Relaxed structures: F-43m ScNiSb(110) on I-42d CuInSe2(110)

2 cells of ScNiSb(110) on 1 of CuInSe2(110), with [1-1-2] along [1-11]; the film is strained by −4.3% and −4.6% in the plane and +3.0% along its normal. The learned potential PET-MAD placed the film on the substrate, for up to three pairs of terminations. DFT then relaxed up to 6 Å on each side of the interface, with the rest of the substrate held and the rest of the film rigid, and the same atoms of each slab alone.

The interface (11 Cu, 11 In, 22 Ni, 22 Sb, 22 Sc and 22 Se atoms), relaxed in r2SCAN+rVV10:
110
Lattice="7.1032 0 0 -2.3901 6.689 0 0 0 60.48" pbc="T T F"
Se 2.552 0.927 7.721
Se 4.715 4.078 7.888
Cu 2.667 3.074 8.609
In -1.908 6.515 8.593
Cu 3.309 0.126 9.83
Se 1.193 4.343 9.933
In 5.916 3.265 10.035
Se 5.732 0.689 10.165
Se 2.285 0.762 11.934
Cu 4.705 6.684 12.041
In 2.359 3.377 12.057
Se 4.801 4.273 12.191
Se 5.988 0.937 13.982
In 3.552 0 14.105
Cu -1.195 3.345 14.105
Se 1.099 4.08 14.229
Se 4.65 4.08 16.028
In 0 0 16.151
Cu 2.357 3.345 16.151
Se 2.436 0.937 16.275
Se 1.241 4.282 18.073
Cu 3.552 0 18.197
In -1.195 3.345 18.197
Se 5.845 0.735 18.32
Se 2.294 0.735 20.119
Cu 0 0 20.243
In 2.357 3.345 20.243
Se 4.793 4.282 20.366
Se 5.988 0.937 22.165
In 3.552 0 22.288
Cu -1.195 3.345 22.288
Se 1.099 4.08 22.412
Se 4.661 4.078 24.214
In 0.025 0.003 24.316
Cu 2.394 3.31 24.264
Se 2.465 0.932 24.494
Se 1.208 4.356 26.087
In 5.904 3.344 26.394
Cu 3.554 0.059 26.474
Se 5.885 0.731 26.503
In 2.128 3.401 28.235
Cu 0.073 0.205 28.405
Se 2.53 0.723 28.551
Se 4.83 4.264 28.629
Sb 5.97 0.925 30.564
Sc 3.585 2.582 30.635
Sc -1.191 5.997 30.617
Ni 3.576 0.113 30.684
Ni -1.192 3.462 30.66
Sb 1.174 4.302 30.703
Ni 0.042 0.099 32.825
Sb 2.416 0.919 32.842
Sc -0.005 2.592 32.805
Ni 2.396 3.438 32.814
Sb 4.775 4.274 32.829
Sc 2.394 5.986 32.811
Ni 3.588 0.103 35.026
Sb 5.977 0.921 35.03
Sc 3.572 2.616 35.023
Ni -1.162 3.446 35.022
Sb 1.228 4.266 35.013
Sc -1.174 5.957 35.028
Ni 0.032 0.105 37.223
Sb 2.426 0.92 37.222
Sc 0.023 2.613 37.223
Ni 2.389 3.449 37.223
Sb 4.782 4.265 37.222
Sc 2.379 5.958 37.223
Ni 3.584 0.105 39.431
Sb 5.977 0.92 39.43
Sc 3.575 2.613 39.431
Ni -1.163 3.449 39.431
Sb 1.23 4.265 39.43
Sc -1.172 5.958 39.431
Ni 0.032 0.105 41.639
Sb 2.426 0.92 41.638
Sc 0.023 2.613 41.639
Ni 2.389 3.449 41.639
Sb 4.782 4.265 41.638
Sc 2.379 5.958 41.639
Ni 3.584 0.105 43.847
Sb 5.977 0.92 43.846
Sc 3.575 2.613 43.847
Ni -1.163 3.449 43.847
Sb 1.23 4.265 43.846
Sc -1.172 5.958 43.847
Ni 0.032 0.105 46.055
Sb 2.426 0.92 46.054
Sc 0.023 2.613 46.055
Ni 2.389 3.449 46.055
Sb 4.782 4.265 46.054
Sc 2.379 5.958 46.055
Ni 3.583 0.104 48.237
Sb 5.974 0.921 48.245
Sc 3.572 2.617 48.24
Ni -1.164 3.448 48.237
Sb 1.228 4.266 48.245
Sc -1.175 5.962 48.24
Ni 0.034 0.103 50.417
Sb 2.417 0.926 50.425
Ni 2.391 3.447 50.417
Sb 4.774 4.271 50.425
Sc 0.027 2.611 50.46
Sc 2.384 5.956 50.46
Ni 3.659 0.05 52.473
Ni -1.088 3.394 52.473
Sc 3.608 2.591 52.603
Sc -1.139 5.935 52.603
Sb 6.017 0.889 52.811
Sb 1.271 4.233 52.811

The strained slab of F-43m ScNiSb(110) alone (22 Ni, 22 Sb and 22 Sc atoms), relaxed in r2SCAN+rVV10:
66
Lattice="7.1032 0 0 -2.3901 6.689 0 0 0 35.84" pbc="T T F"
Sb 6.055 0.882 6.713
Sb 1.309 4.227 6.713
Sc 3.644 2.581 6.953
Sc -1.103 5.926 6.953
Ni 3.667 0.062 7.083
Ni -1.08 3.407 7.083
Ni 0.063 0.1 9.113
Sb 2.416 0.944 9.114
Sc 0.021 2.632 9.081
Ni 2.42 3.444 9.113
Sb 4.772 4.289 9.114
Sc 2.377 5.976 9.081
Ni 3.587 0.119 11.312
Sb 5.979 0.936 11.299
Sc 3.575 2.63 11.308
Ni -1.159 3.464 11.312
Sb 1.232 4.281 11.299
Sc -1.172 5.975 11.308
Ni 0.031 0.123 13.506
Sb 2.424 0.939 13.505
Sc 0.021 2.632 13.507
Ni 2.387 3.468 13.506
Sb 4.78 4.283 13.505
Sc 2.378 5.977 13.507
Ni 3.582 0.123 15.714
Sb 5.976 0.939 15.713
Sc 3.573 2.632 15.714
Ni -1.165 3.468 15.714
Sb 1.229 4.283 15.713
Sc -1.174 5.977 15.714
Ni 0.031 0.123 17.922
Sb 2.424 0.939 17.921
Sc 0.021 2.632 17.922
Ni 2.387 3.468 17.922
Sb 4.78 4.283 17.921
Sc 2.378 5.977 17.922
Ni 3.582 0.123 20.13
Sb 5.976 0.939 20.129
Sc 3.573 2.632 20.13
Ni -1.165 3.468 20.13
Sb 1.229 4.283 20.129
Sc -1.174 5.977 20.13
Ni 0.031 0.123 22.338
Sb 2.424 0.939 22.337
Sc 0.021 2.632 22.338
Ni 2.387 3.468 22.338
Sb 4.78 4.283 22.337
Sc 2.378 5.977 22.338
Ni 3.581 0.122 24.52
Sb 5.973 0.94 24.528
Sc 3.57 2.636 24.523
Ni -1.166 3.467 24.52
Sb 1.226 4.284 24.528
Sc -1.176 5.98 24.523
Ni 0.033 0.121 26.701
Sb 2.416 0.945 26.708
Sc 0.025 2.63 26.743
Ni 2.389 3.466 26.701
Sb 4.772 4.29 26.708
Sc 2.382 5.975 26.743
Ni 3.657 0.068 28.756
Ni -1.09 3.413 28.756
Sc 3.606 2.609 28.887
Sc -1.141 5.954 28.887
Sb 6.016 0.907 29.094
Sb 1.269 4.252 29.094
